Relaxed crystal structures

Cu3In7 (Im-3m), relaxed in r2SCAN:
{"group": "Im-3m", "cell": {"a": 9.42}, "sites": [["Cu", "12e", 0.3506, 0, 0], ["In", "12d", 0.25, 0, 0.5], ["In", "16f", 0.163, 0.163, 0.163]]}

CuIn3S4 (R3m), relaxed in r2SCAN:
{"group": "R3m", "cell": {"a": 3.803, "c": 41.525}, "sites": [["S", "3a", 0, 0, 0], ["In", "3a", 0, 0, 0.699], ["S", "3a", 0, 0, 0.404], ["In", "3a", 0, 0, 0.1191], ["S", "3a", 0, 0, 0.8496], ["In", "3a", 0, 0, 0.5488], ["S", "3a", 0, 0, 0.2562], ["Cu", "3a", 0, 0, 0.9468]]}

CuIn4N4 (P-6m2), relaxed in r2SCAN:
{"group": "P-6m2", "cell": {"a": 3.582, "c": 13.507}, "sites": [["Cu", "1a", 0, 0, 0], ["N", "2g", 0, 0, 0.1372], ["In", "2h", "1/3", "2/3", 0.1748], ["N", "2h", "1/3", "2/3", 0.3405], ["In", "2g", 0, 0, 0.3875]]}

Cu2In9N8 (I-4m2), relaxed in r2SCAN:
{"group": "I-4m2", "cell": {"a": 3.495, "c": 49.263}, "sites": [["In", "2a", 0, 0, 0], ["N", "4f", 0, 0.5, 0.0258], ["In", "4e", 0, 0, 0.5515], ["N", "4f", 0, 0.5, 0.9227], ["In", "4e", 0, 0, 0.103], ["N", "4f", 0, 0.5, 0.1288], ["In", "4e", 0, 0, 0.6545], ["N", "4f", 0, 0.5, 0.8196], ["In", "4e", 0, 0, 0.2069], ["Cu", "2c", 0, 0.5, 0.25], ["Cu", "2d", 0, 0.5, 0.75]]}

Cu2In9O2N6 (I-4m2), relaxed in r2SCAN:
{"group": "I-4m2", "cell": {"a": 3.522, "c": 49.307}, "sites": [["In", "2a", 0, 0, 0], ["N", "4f", 0, 0.5, 0.0261], ["In", "4e", 0, 0, 0.5512], ["O", "4f", 0, 0.5, 0.9223], ["In", "4e", 0, 0, 0.105], ["N", "4f", 0, 0.5, 0.129], ["In", "4e", 0, 0, 0.6562], ["N", "4f", 0, 0.5, 0.8196], ["In", "4e", 0, 0, 0.208], ["Cu", "2c", 0, 0.5, 0.25], ["Cu", "2d", 0, 0.5, 0.75]]}

Cu2In5O4Cl4 (Pmmn), relaxed in r2SCAN:
{"group": "Pmmn", "origin": 1, "cell": {"a": 4.058, "b": 3.53, "c": 41.68}, "sites": [["Cu", "2b", 0, 0.5, 0.0003], ["Cu", "2a", 0, 0, 0.9596], ["In", "2a", 0, 0, 0.0506], ["In", "2b", 0, 0.5, 0.2222], ["In", "2b", 0, 0.5, 0.8261], ["In", "2b", 0, 0.5, 0.4233], ["In", "2b", 0, 0.5, 0.625], ["O", "2a", 0, 0, 0.189], ["O", "2a", 0, 0, 0.7933], ["O", "2a", 0, 0, 0.3903], ["O", "2a", 0, 0, 0.5921], ["Cl", "2a", 0, 0, 0.2654], ["Cl", "2a", 0, 0, 0.8699], ["Cl", "2a", 0, 0, 0.4666], ["Cl", "2a", 0, 0, 0.6684]]}

Cu2In6O5Br5 (Pmmn), relaxed in r2SCAN:
{"group": "Pmmn", "origin": 1, "cell": {"a": 4.047, "b": 3.638, "c": 52.81}, "sites": [["Cu", "2b", 0, 0.5, 0.0002], ["Cu", "2a", 0, 0, 0.9691], ["In", "2a", 0, 0, 0.0388], ["In", "2b", 0, 0.5, 0.1776], ["In", "2b", 0, 0.5, 0.8603], ["In", "2b", 0, 0.5, 0.3479], ["In", "2b", 0, 0.5, 0.69], ["In", "2b", 0, 0.5, 0.5189], ["O", "2a", 0, 0, 0.1524], ["O", "2a", 0, 0, 0.8353], ["O", "2a", 0, 0, 0.3228], ["O", "2a", 0, 0, 0.6649], ["O", "2a", 0, 0, 0.4938], ["Br", "2a", 0, 0, 0.2146], ["Br", "2a", 0, 0, 0.8977], ["Br", "2a", 0, 0, 0.3849], ["Br", "2a", 0, 0, 0.7271], ["Br", "2a", 0, 0, 0.556]]}

Cu2In6O5Br5 (Cmcm), relaxed in r2SCAN:
{"group": "Cmcm", "cell": {"a": 4.034, "b": 111.056, "c": 3.637}, "sites": [["Cu", "4c", 0, 0.9927, 0.25], ["Cu", "4c", 0, 0.5072, 0.25], ["In", "4c", 0, 0.0246, 0.25], ["Br", "4c", 0, 0.4452, 0.25], ["In", "4c", 0, 0.5726, 0.25], ["O", "4c", 0, 0.0787, 0.25], ["O", "4c", 0, 0.4155, 0.25], ["In", "4c", 0, 0.9093, 0.25], ["Br", "4c", 0, 0.1083, 0.25], ["Br", "4c", 0, 0.3618, 0.25], ["In", "4c", 0, 0.6559, 0.25], ["O", "4c", 0, 0.162, 0.25], ["O", "4c", 0, 0.3322, 0.25], ["In", "4c", 0, 0.826, 0.25], ["Br", "4c", 0, 0.1916, 0.25], ["Br", "4c", 0, 0.2767, 0.25], ["In", "4c", 0, 0.7409, 0.25], ["O", "4c", 0, 0.2471, 0.25]]}

Cu2In6O5Br5 (Immm), relaxed in r2SCAN:
{"group": "Immm", "cell": {"a": 4.05, "b": 3.639, "c": 105.443}, "sites": [["Cu", "2d", 0.5, 0, 0.5], ["Cu", "2b", 0, 0.5, 0.5], ["Cu", "4i", 0, 0, 0.4846], ["In", "4i", 0, 0, 0.0192], ["In", "4j", 0.5, 0, 0.4111], ["In", "4j", 0.5, 0, 0.07], ["In", "4j", 0.5, 0, 0.326], ["In", "4j", 0.5, 0, 0.155], ["In", "4j", 0.5, 0, 0.2405], ["O", "4i", 0, 0, 0.0763], ["O", "4i", 0, 0, 0.4176], ["O", "4i", 0, 0, 0.1614], ["O", "4i", 0, 0, 0.3324], ["O", "4i", 0, 0, 0.2469], ["Br", "4i", 0, 0, 0.1074], ["Br", "4i", 0, 0, 0.4488], ["Br", "4i", 0, 0, 0.1925], ["Br", "4i", 0, 0, 0.3636], ["Br", "4i", 0, 0, 0.278]]}
